Relaxed structures: F-43m InSb(110) on Fd-3m ZnAl2O4(110)

3 cells of InSb(110) on 2 of ZnAl2O4(110), with [1-1-2] along [001]; the film is strained by +0.8% and +0.8% in the plane and −0.4% along its normal. The learned potential PET-MAD placed the film on the substrate, for up to three pairs of terminations. DFT then relaxed up to 6 Å on each side of the interface, with the rest of the substrate held and the rest of the film rigid, and the same atoms of each slab alone.

The strained slab of F-43m InSb(110) alone (30 In and 30 Sb atoms), relaxed in r2SCAN+rVV10:
60
Lattice="0 8.0611 0 -11.4001 0 0 0 0 34.56" pbc="T T F"
Sb -3.105 2.366 6.694
Sb -10.706 5.054 6.695
Sb -6.905 7.741 6.695
In -5.792 2.137 7.514
In -1.993 4.823 7.514
In -9.593 7.511 7.514
In -2.296 1.233 9.174
In -9.896 3.92 9.174
In -6.096 6.607 9.174
Sb -10.85 1.237 9.272
Sb -7.049 3.924 9.272
Sb -3.249 6.611 9.272
In -6.063 2.527 11.534
Sb -3.22 2.536 11.535
Sb -10.82 5.223 11.535
In -2.263 5.214 11.534
In -9.863 7.901 11.534
Sb -7.02 7.91 11.535
Sb -10.82 1.193 13.832
In -2.263 1.184 13.832
In -9.863 3.871 13.832
Sb -7.02 3.88 13.832
In -6.063 6.558 13.832
Sb -3.22 6.567 13.832
In -6.063 2.527 16.129
Sb -3.22 2.536 16.13
Sb -10.82 5.223 16.13
In -2.263 5.214 16.129
In -9.863 7.901 16.129
Sb -7.02 7.91 16.13
Sb -10.82 1.193 18.427
In -2.263 1.184 18.427
In -9.863 3.871 18.427
Sb -7.02 3.88 18.427
In -6.063 6.558 18.427
Sb -3.22 6.567 18.427
In -6.063 2.527 20.724
Sb -3.22 2.536 20.725
Sb -10.82 5.223 20.725
In -2.263 5.214 20.724
In -9.863 7.901 20.724
Sb -7.02 7.91 20.725
Sb -10.82 1.193 23.023
In -2.263 1.184 23.022
In -9.863 3.871 23.022
Sb -7.02 3.88 23.023
In -6.063 6.558 23.022
Sb -3.22 6.567 23.023
Sb -3.241 2.578 25.292
Sb -10.841 5.264 25.292
Sb -7.041 7.952 25.292
In -6.085 2.569 25.374
In -2.285 5.256 25.374
In -9.885 7.943 25.374
In -1.993 0.793 27.044
In -9.593 3.48 27.044
In -5.793 6.167 27.044
Sb -10.709 1.031 27.854
Sb -6.909 3.718 27.854
Sb -3.109 6.405 27.854
